Relaxed structures: R-3m CdCl2(0001) on P63/mmc BN(0001)

3 cells of CdCl2(0001) on 7 of BN(0001), with [1-100] along [5-4-10]; the film is strained by −0.5% and −0.5% in the plane and +0.8% along its normal. The learned potential PET-MAD placed the film on the substrate, for up to three pairs of terminations. DFT then relaxed up to 6 Å on each side of the interface, with the rest of the substrate held and the rest of the film rigid, and the same atoms of each slab alone.

The interface (42 B, 12 Cd, 24 Cl and 42 N atoms), relaxed in r2SCAN+rVV10:
120
Lattice="-1.2511 6.5011 0 -5.0046 -4.3341 0 0 0 53.76" pbc="T T F"
B -4.988 -2.889 6.739
N -4.988 -1.444 6.738
N -2.486 -1.444 6.738
B -3.737 -0.722 6.739
B -1.234 -0.722 6.739
N -3.737 0.723 6.738
N -1.235 0.723 6.738
B -4.988 1.445 6.739
B -2.486 1.445 6.739
N -4.988 2.89 6.738
N -2.486 2.89 6.738
B -3.737 3.612 6.739
B -1.234 3.612 6.739
N -1.235 5.057 6.738
N -5.014 -2.898 10.062
B -5.014 -1.454 10.062
B -2.512 -1.454 10.062
N -3.763 -0.732 10.062
N -1.261 -0.731 10.062
B -3.763 0.713 10.062
B -1.261 0.713 10.062
N -5.014 1.436 10.062
N -2.512 1.436 10.062
B -5.014 2.88 10.062
B -2.512 2.88 10.062
N -3.763 3.603 10.062
N -1.261 3.603 10.062
B -1.261 5.047 10.062
B -5.005 -2.889 13.43
N -5.005 -1.445 13.43
N -2.502 -1.445 13.43
B -3.753 -0.722 13.43
B -1.251 -0.722 13.43
N -3.753 0.722 13.43
N -1.251 0.722 13.43
B -5.005 1.445 13.43
B -2.502 1.445 13.43
N -5.005 2.889 13.43
N -2.502 2.889 13.43
B -3.753 3.612 13.43
B -1.251 3.612 13.43
N -1.251 5.056 13.43
N -5.005 -2.889 16.666
B -5.005 -1.445 16.666
B -2.502 -1.445 16.666
N -3.753 -0.722 16.666
N -1.251 -0.722 16.666
B -3.753 0.722 16.666
B -1.251 0.722 16.666
N -5.005 1.445 16.666
N -2.502 1.445 16.666
B -5.005 2.889 16.666
B -2.502 2.889 16.666
N -3.753 3.612 16.666
N -1.251 3.612 16.666
B -1.251 5.056 16.666
B -4.994 -2.886 20.004
N -4.994 -1.442 20.005
N -2.491 -1.441 20.005
B -3.743 -0.719 20.003
B -1.24 -0.719 20.004
N -3.742 0.725 20.005
N -1.24 0.726 20.005
B -4.994 1.448 20.004
B -2.491 1.448 20.004
N -4.994 2.893 20.005
N -2.491 2.892 20.006
B -3.742 3.615 20.004
B -1.24 3.615 20.004
N -1.24 5.06 20.005
N -4.995 -2.884 23.298
B -4.995 -1.44 23.318
B -2.492 -1.439 23.32
N -3.744 -0.717 23.331
N -1.241 -0.716 23.309
B -3.745 0.728 23.318
B -1.241 0.728 23.308
N -4.996 1.45 23.3
N -2.493 1.45 23.326
B -4.995 2.894 23.302
B -2.493 2.895 23.325
N -3.744 3.617 23.322
N -1.242 3.617 23.329
B -1.242 5.062 23.309
Cl -4.202 1.294 26.614
Cl -0.458 2.016 26.616
Cl -2.95 4.898 26.616
Cd -3.786 -0.874 28.048
Cd -2.537 2.737 28.064
Cd -1.285 6.349 28.054
Cl -2.118 0.567 29.501
Cl -4.625 3.463 29.499
Cl -0.864 4.183 29.498
Cl -3.782 -0.873 32.449
Cl -2.531 2.739 32.449
Cl -1.28 6.351 32.449
Cd -2.114 0.572 33.899
Cd -4.616 3.461 33.899
Cd -0.863 4.183 33.899
Cl -4.199 1.294 35.349
Cl -0.446 2.017 35.349
Cl -2.948 4.906 35.349
Cl -2.114 0.572 38.285
Cl -4.616 3.461 38.285
Cl -0.863 4.183 38.285
Cd -4.199 1.294 39.736
Cd -0.446 2.017 39.736
Cd -2.948 4.906 39.736
Cl -3.782 -0.873 41.186
Cl -2.531 2.739 41.186
Cl -1.28 6.351 41.186
Cl -4.2 1.293 44.127
Cl -0.447 2.015 44.127
Cl -2.949 4.905 44.127
Cd -3.783 -0.874 45.573
Cd -2.532 2.738 45.573
Cd -1.281 6.349 45.573
Cl -2.116 0.571 47.025
Cl -4.618 3.46 47.025
Cl -0.865 4.182 47.025

The strained slab of R-3m CdCl2(0001) alone (12 Cd and 24 Cl atoms), relaxed in r2SCAN+rVV10:
36
Lattice="-1.2511 6.5011 0 -5.0046 -4.3341 0 0 0 33.6" pbc="T T F"
Cl -4.196 1.293 6.582
Cl -0.447 2.017 6.583
Cl -2.945 4.905 6.583
Cd -3.779 -0.873 8.03
Cd -2.529 2.739 8.038
Cd -1.276 6.351 8.034
Cl -2.11 0.57 9.48
Cl -4.613 3.462 9.479
Cl -0.857 4.184 9.479
Cl -3.775 -0.872 12.441
Cl -2.524 2.739 12.441
Cl -1.272 6.351 12.441
Cd -2.107 0.572 13.891
Cd -4.609 3.462 13.891
Cd -0.855 4.184 13.891
Cl -4.192 1.295 15.342
Cl -0.438 2.017 15.342
Cl -2.941 4.906 15.342
Cl -2.107 0.572 18.277
Cl -4.609 3.462 18.277
Cl -0.855 4.184 18.277
Cd -4.192 1.295 19.728
Cd -0.438 2.017 19.728
Cd -2.941 4.906 19.728
Cl -3.775 -0.872 21.178
Cl -2.524 2.739 21.178
Cl -1.272 6.351 21.178
Cl -4.193 1.294 24.119
Cl -0.44 2.016 24.119
Cl -2.942 4.905 24.119
Cd -3.776 -0.873 25.565
Cd -2.525 2.738 25.565
Cd -1.274 6.35 25.565
Cl -2.109 0.571 27.017
Cl -4.611 3.46 27.017
Cl -0.858 4.183 27.017
